Relaxed structures from a DFT study of SiCl3F adsorbed on Co/Si-terminated CoSi(100)

They can include metastable forms and reference structures, such as a clean host or a free molecule. Learned potentials proposed many of the starting structures, and made any amorphous part.

A slab (Cl3Co48FSi49), relaxed in rev-vdW-DF2 with the first 48 atoms held:
101
Lattice="12.4992 0 0 -3.1248 9.3744 0 0 0 25" pbc="T T F"
Co 0 2.219 6
Co 6.25 2.219 6
Co 3.125 5.344 6
Co 9.374 5.344 6
Co 0 8.469 6
Co 6.25 8.469 6
Si 0.983 0 6.055
Si 7.232 0 6.055
Si 4.107 3.125 6.055
Si 10.357 3.125 6.055
Si 0.983 6.25 6.055
Si 7.232 6.25 6.055
Si 4.687 0.58 6.874
Si 10.937 0.58 6.874
Co 2.468 1.562 6.929
Co 8.718 1.562 6.929
Si 1.562 3.704 6.874
Si 7.812 3.704 6.874
Co -0.657 4.687 6.929
Co 5.593 4.687 6.929
Si -1.562 6.829 6.874
Si 4.687 6.829 6.874
Co 2.468 7.812 6.929
Co 8.718 7.812 6.929
Co 4.687 2.468 8.21
Co 10.937 2.468 8.21
Co 1.562 5.593 8.21
Co 7.812 5.593 8.21
Co -1.562 8.718 8.21
Co 4.687 8.718 8.21
Si 0.58 1.562 8.264
Si 6.829 1.562 8.264
Si 3.704 4.687 8.264
Si 9.954 4.687 8.264
Si 0.58 7.812 8.264
Si 6.829 7.812 8.264
Co 5.344 0 9.139
Co 11.594 0 9.139
Si 3.125 0.983 9.084
Si 9.374 0.983 9.084
Co 2.219 3.125 9.139
Co 8.469 3.125 9.139
Si 0 4.107 9.084
Si 6.25 4.107 9.084
Co -0.906 6.25 9.139
Co 5.344 6.25 9.139
Si 3.125 7.232 9.084
Si 9.374 7.232 9.084
Co 0.014 2.225 10.427
Co 6.262 2.215 10.427
Co 3.141 5.339 10.423
Co 9.389 5.341 10.429
Co 0.012 8.462 10.427
Co 6.26 8.466 10.426
Si 4.111 3.121 10.494
Si 10.359 3.127 10.493
Si 0.987 6.248 10.486
Si 7.232 6.246 10.489
Si -2.141 9.373 10.486
Si 4.107 9.373 10.494
Si 4.694 0.567 11.304
Si 10.94 0.572 11.303
Co 2.485 1.532 11.31
Co 8.733 1.538 11.315
Si 1.582 3.693 11.297
Si 7.819 3.693 11.306
Co -0.643 4.679 11.334
Co 5.613 4.66 11.314
Si -1.548 6.818 11.322
Si 4.694 6.818 11.305
Co 2.487 7.784 11.308
Co 8.729 7.79 11.299
Co 4.733 2.484 12.612
Co 10.982 2.486 12.607
Co 1.617 5.609 12.6
Co 7.859 5.617 12.609
Co -1.524 8.735 12.604
Co 4.73 8.737 12.612
Si 0.613 1.535 12.842
Si 6.855 1.539 12.847
Si 3.738 4.667 12.845
Si 9.977 4.664 12.828
Si 0.599 7.779 12.816
Si 6.854 7.799 12.838
Co 2.223 3.066 13.402
Co 8.46 3.074 13.417
Si 0.117 4.037 13.447
Co 5.339 6.197 13.41
Si 9.443 7.208 13.439
Co 2.203 9.313 13.408
Co 8.458 9.326 13.411
Si 3.22 0.935 13.474
Si 9.469 0.946 13.479
Si 6.348 4.072 13.48
Co -0.909 6.165 13.497
Si 3.22 7.193 13.475
Cl -0.536 6.455 15.89
Cl 10.246 3.64 16.546
F 9.094 6.356 16.614
Si 10.438 5.603 16.991
Cl -1.672 5.896 18.957

A slab (Cl3Co48FSi49), relaxed in rev-vdW-DF2 with the first 48 atoms held:
101
Lattice="12.4992 0 0 -3.1248 9.3744 0 0 0 25" pbc="T T F"
Co 0 2.219 6
Co 6.25 2.219 6
Co 3.125 5.344 6
Co 9.374 5.344 6
Co 0 8.469 6
Co 6.25 8.469 6
Si 0.983 0 6.055
Si 7.232 0 6.055
Si 4.107 3.125 6.055
Si 10.357 3.125 6.055
Si 0.983 6.25 6.055
Si 7.232 6.25 6.055
Si 4.687 0.58 6.874
Si 10.937 0.58 6.874
Co 2.468 1.562 6.929
Co 8.718 1.562 6.929
Si 1.562 3.704 6.874
Si 7.812 3.704 6.874
Co -0.657 4.687 6.929
Co 5.593 4.687 6.929
Si -1.562 6.829 6.874
Si 4.687 6.829 6.874
Co 2.468 7.812 6.929
Co 8.718 7.812 6.929
Co 4.687 2.468 8.21
Co 10.937 2.468 8.21
Co 1.562 5.593 8.21
Co 7.812 5.593 8.21
Co -1.562 8.718 8.21
Co 4.687 8.718 8.21
Si 0.58 1.562 8.264
Si 6.829 1.562 8.264
Si 3.704 4.687 8.264
Si 9.954 4.687 8.264
Si 0.58 7.812 8.264
Si 6.829 7.812 8.264
Co 5.344 0 9.139
Co 11.594 0 9.139
Si 3.125 0.983 9.084
Si 9.374 0.983 9.084
Co 2.219 3.125 9.139
Co 8.469 3.125 9.139
Si 0 4.107 9.084
Si 6.25 4.107 9.084
Co -0.906 6.25 9.139
Co 5.344 6.25 9.139
Si 3.125 7.232 9.084
Si 9.374 7.232 9.084
Co 0.015 2.217 10.428
Co 6.267 2.215 10.423
Co 3.136 5.337 10.427
Co 9.385 5.342 10.426
Co 0.014 8.474 10.428
Co 6.262 8.465 10.427
Si 0.984 0.003 10.495
Si 4.112 3.124 10.485
Si 10.357 3.122 10.489
Si 0.983 6.247 10.488
Si 7.233 6.248 10.494
Si 4.111 9.37 10.493
Si 4.708 0.569 11.294
Si 10.943 0.568 11.306
Co 8.737 1.536 11.313
Co 2.48 1.556 11.333
Si 1.576 3.692 11.324
Si 7.819 3.694 11.304
Co -0.646 4.666 11.301
Co 5.612 4.659 11.308
Si -1.559 6.822 11.305
Si 4.694 6.815 11.303
Co 2.485 7.78 11.311
Co 8.734 7.787 11.316
Co 4.744 2.484 12.598
Co 10.982 2.492 12.606
Co 1.601 5.606 12.606
Co 7.855 5.613 12.613
Co -1.518 8.738 12.61
Co 4.733 8.733 12.61
Si 0.602 1.541 12.833
Si 6.864 1.543 12.845
Si 3.724 4.652 12.816
Si 9.979 4.675 12.838
Si 0.613 7.785 12.844
Si 6.855 7.789 12.846
Si 3.244 0.913 13.439
Co 8.464 3.073 13.409
Si 0.066 4.081 13.446
Co -0.917 6.202 13.415
Co 5.328 6.188 13.408
Co 2.225 9.317 13.398
Co 8.458 9.324 13.417
Si 9.47 0.947 13.477
Co 2.219 3.036 13.502
Si 6.345 4.068 13.475
Si 3.219 7.184 13.473
Si 9.469 7.198 13.483
Cl 2.53 3.386 15.892
Cl -0.357 1.813 16.561
Cl 2.532 0.153 16.806
Si 1.603 1.935 17.037
F 1.757 2.413 18.542

A slab (Cl3Co48FSi49), relaxed in rev-vdW-DF2 with the first 48 atoms held:
101
Lattice="12.4992 0 0 -3.1248 9.3744 0 0 0 25" pbc="T T F"
Co 0 2.219 6
Co 6.25 2.219 6
Co 3.125 5.344 6
Co 9.374 5.344 6
Co 0 8.469 6
Co 6.25 8.469 6
Si 0.983 0 6.055
Si 7.232 0 6.055
Si 4.107 3.125 6.055
Si 10.357 3.125 6.055
Si 0.983 6.25 6.055
Si 7.232 6.25 6.055
Si 4.687 0.58 6.874
Si 10.937 0.58 6.874
Co 2.468 1.562 6.929
Co 8.718 1.562 6.929
Si 1.562 3.704 6.874
Si 7.812 3.704 6.874
Co -0.657 4.687 6.929
Co 5.593 4.687 6.929
Si -1.562 6.829 6.874
Si 4.687 6.829 6.874
Co 2.468 7.812 6.929
Co 8.718 7.812 6.929
Co 4.687 2.468 8.21
Co 10.937 2.468 8.21
Co 1.562 5.593 8.21
Co 7.812 5.593 8.21
Co -1.562 8.718 8.21
Co 4.687 8.718 8.21
Si 0.58 1.562 8.264
Si 6.829 1.562 8.264
Si 3.704 4.687 8.264
Si 9.954 4.687 8.264
Si 0.58 7.812 8.264
Si 6.829 7.812 8.264
Co 5.344 0 9.139
Co 11.594 0 9.139
Si 3.125 0.983 9.084
Si 9.374 0.983 9.084
Co 2.219 3.125 9.139
Co 8.469 3.125 9.139
Si 0 4.107 9.084
Si 6.25 4.107 9.084
Co -0.906 6.25 9.139
Co 5.344 6.25 9.139
Si 3.125 7.232 9.084
Si 9.374 7.232 9.084
Co 0.013 2.215 10.427
Co 6.263 2.224 10.428
Co 3.14 5.341 10.428
Co 9.391 5.339 10.423
Co 0.01 8.467 10.426
Co 6.261 8.462 10.427
Si 4.109 3.127 10.494
Si 10.361 3.121 10.493
Si 0.982 6.247 10.488
Si 7.237 6.249 10.486
Si -2.142 9.373 10.494
Si 4.108 9.372 10.488
Si 4.691 0.573 11.305
Si 10.943 0.566 11.303
Co 2.484 1.538 11.316
Co 8.735 1.531 11.311
Si 1.569 3.692 11.306
Si 7.833 3.693 11.295
Co -0.638 4.66 11.313
Co 5.606 4.68 11.333
Si -1.555 6.819 11.305
Si 4.701 6.817 11.323
Co 2.479 7.791 11.3
Co 8.737 7.783 11.308
Co 4.732 2.489 12.611
Co 10.983 2.483 12.61
Co 1.607 5.617 12.606
Co 7.868 5.609 12.598
Co -1.519 8.738 12.612
Co 4.726 8.731 12.606
Si 0.606 1.54 12.847
Si 6.862 1.534 12.843
Si 3.726 4.666 12.826
Si 9.989 4.668 12.845
Si 0.604 7.8 12.837
Si 6.849 7.777 12.818
Co 2.209 3.075 13.419
Co 8.474 3.066 13.398
Si 6.368 4.037 13.441
Co -0.911 6.198 13.409
Si 3.189 7.206 13.444
Co 2.207 9.327 13.415
Co 8.453 9.313 13.408
Si 3.219 0.949 13.483
Si 9.47 0.934 13.473
Si 0.095 4.073 13.479
Co 5.343 6.162 13.499
Si 9.47 7.193 13.475
Cl 5.622 6.518 15.889
Cl 2.892 4.664 16.519
F 5.661 3.647 16.63
Si 4.837 4.955 16.988
Cl 5.086 5.369 18.954

A slab (Cl3Co48FSi49), relaxed in rev-vdW-DF2 with the first 48 atoms held:
101
Lattice="12.4992 0 0 -3.1248 9.3744 0 0 0 25" pbc="T T F"
Co 0 2.219 6
Co 6.25 2.219 6
Co 3.125 5.344 6
Co 9.374 5.344 6
Co 0 8.469 6
Co 6.25 8.469 6
Si 0.983 0 6.055
Si 7.232 0 6.055
Si 4.107 3.125 6.055
Si 10.357 3.125 6.055
Si 0.983 6.25 6.055
Si 7.232 6.25 6.055
Si 4.687 0.58 6.874
Si 10.937 0.58 6.874
Co 2.468 1.562 6.929
Co 8.718 1.562 6.929
Si 1.562 3.704 6.874
Si 7.812 3.704 6.874
Co -0.657 4.687 6.929
Co 5.593 4.687 6.929
Si -1.562 6.829 6.874
Si 4.687 6.829 6.874
Co 2.468 7.812 6.929
Co 8.718 7.812 6.929
Co 4.687 2.468 8.21
Co 10.937 2.468 8.21
Co 1.562 5.593 8.21
Co 7.812 5.593 8.21
Co -1.562 8.718 8.21
Co 4.687 8.718 8.21
Si 0.58 1.562 8.264
Si 6.829 1.562 8.264
Si 3.704 4.687 8.264
Si 9.954 4.687 8.264
Si 0.58 7.812 8.264
Si 6.829 7.812 8.264
Co 5.344 0 9.139
Co 11.594 0 9.139
Si 3.125 0.983 9.084
Si 9.374 0.983 9.084
Co 2.219 3.125 9.139
Co 8.469 3.125 9.139
Si 0 4.107 9.084
Si 6.25 4.107 9.084
Co -0.906 6.25 9.139
Co 5.344 6.25 9.139
Si 3.125 7.232 9.084
Si 9.374 7.232 9.084
Co 0.015 2.217 10.428
Co 6.267 2.215 10.423
Co 3.136 5.337 10.427
Co 9.385 5.342 10.426
Co 0.014 8.474 10.428
Co 6.262 8.465 10.427
Si 0.984 0.002 10.494
Si 4.112 3.124 10.485
Si 10.357 3.122 10.488
Si 0.983 6.248 10.488
Si 7.233 6.248 10.494
Si 4.111 9.371 10.493
Si 4.708 0.569 11.294
Si 10.943 0.568 11.306
Co 8.737 1.536 11.313
Co 2.48 1.556 11.333
Si 1.576 3.692 11.324
Si 7.819 3.694 11.304
Co -0.646 4.666 11.301
Co 5.612 4.659 11.308
Si -1.559 6.822 11.305
Si 4.694 6.816 11.303
Co 2.485 7.78 11.311
Co 8.734 7.787 11.316
Co 4.744 2.484 12.598
Co 10.982 2.492 12.605
Co 1.601 5.607 12.606
Co 7.855 5.613 12.613
Co -1.518 8.738 12.61
Co 4.733 8.733 12.61
Si 0.602 1.541 12.832
Si 6.864 1.543 12.845
Si 3.724 4.652 12.816
Si 9.979 4.675 12.838
Si 0.613 7.785 12.844
Si 6.855 7.789 12.846
Si 3.244 0.913 13.439
Co 8.464 3.073 13.409
Si 0.065 4.081 13.445
Co -0.917 6.202 13.415
Co 5.328 6.188 13.408
Co 2.225 9.317 13.398
Co 8.458 9.324 13.418
Si 9.47 0.948 13.477
Co 2.219 3.036 13.502
Si 6.345 4.068 13.475
Si 3.22 7.184 13.474
Si 9.469 7.198 13.483
Cl 2.526 3.388 15.889
Cl -0.363 1.817 16.559
Cl 2.524 0.155 16.805
Si 1.598 1.938 17.035
F 1.751 2.417 18.539

A slab (Cl3Co48FSi49), relaxed in rev-vdW-DF2 with the first 48 atoms held:
101
Lattice="12.4992 0 0 -3.1248 9.3744 0 0 0 25" pbc="T T F"
Co 0 2.219 6
Co 6.25 2.219 6
Co 3.125 5.344 6
Co 9.374 5.344 6
Co 0 8.469 6
Co 6.25 8.469 6
Si 0.983 0 6.055
Si 7.232 0 6.055
Si 4.107 3.125 6.055
Si 10.357 3.125 6.055
Si 0.983 6.25 6.055
Si 7.232 6.25 6.055
Si 4.687 0.58 6.874
Si 10.937 0.58 6.874
Co 2.468 1.562 6.929
Co 8.718 1.562 6.929
Si 1.562 3.704 6.874
Si 7.812 3.704 6.874
Co -0.657 4.687 6.929
Co 5.593 4.687 6.929
Si -1.562 6.829 6.874
Si 4.687 6.829 6.874
Co 2.468 7.812 6.929
Co 8.718 7.812 6.929
Co 4.687 2.468 8.21
Co 10.937 2.468 8.21
Co 1.562 5.593 8.21
Co 7.812 5.593 8.21
Co -1.562 8.718 8.21
Co 4.687 8.718 8.21
Si 0.58 1.562 8.264
Si 6.829 1.562 8.264
Si 3.704 4.687 8.264
Si 9.954 4.687 8.264
Si 0.58 7.812 8.264
Si 6.829 7.812 8.264
Co 5.344 0 9.139
Co 11.594 0 9.139
Si 3.125 0.983 9.084
Si 9.374 0.983 9.084
Co 2.219 3.125 9.139
Co 8.469 3.125 9.139
Si 0 4.107 9.084
Si 6.25 4.107 9.084
Co -0.906 6.25 9.139
Co 5.344 6.25 9.139
Si 3.125 7.232 9.084
Si 9.374 7.232 9.084
Co 0.012 2.212 10.427
Co 6.26 2.217 10.426
Co 3.137 5.34 10.427
Co 9.389 5.35 10.427
Co 0.016 8.464 10.423
Co 6.264 8.466 10.429
Si 4.107 3.123 10.494
Si 10.358 3.124 10.486
Si 0.986 6.246 10.494
Si 7.234 6.252 10.493
Si -2.137 9.373 10.486
Si 4.107 9.371 10.489
Si 4.694 0.569 11.305
Si 10.951 0.568 11.321
Co 2.487 1.534 11.308
Co 8.729 1.541 11.299
Si 1.569 3.692 11.304
Si 7.815 3.697 11.303
Co -0.64 4.657 11.31
Co 5.608 4.663 11.315
Si -1.543 6.818 11.297
Si 4.694 6.818 11.306
Co 2.488 7.785 11.314
Co 8.731 7.804 11.334
Co 4.73 2.488 12.612
Co 10.976 2.485 12.604
Co 1.608 5.609 12.612
Co 7.857 5.611 12.607
Co -1.508 8.734 12.6
Co 4.734 8.742 12.609
Si 0.599 1.529 12.816
Si 6.854 1.549 12.838
Si 3.73 4.664 12.847
Si 9.987 4.66 12.842
Si 0.613 7.792 12.845
Si 6.852 7.789 12.828
Si 9.443 0.959 13.438
Co 2.203 3.064 13.408
Co 8.458 3.076 13.411
Co -0.902 6.191 13.402
Co 5.335 6.199 13.418
Si 9.491 7.162 13.448
Co 2.214 9.322 13.41
Si 3.22 0.943 13.475
Si 0.095 4.06 13.474
Si 6.344 4.071 13.479
Si 3.222 7.197 13.48
Co 8.465 9.29 13.497
Cl 11.964 0.201 15.89
Cl 7.051 6.805 16.542
F 9.094 0.174 16.616
Si 7.294 8.761 16.991
Cl 7.691 9.042 18.957
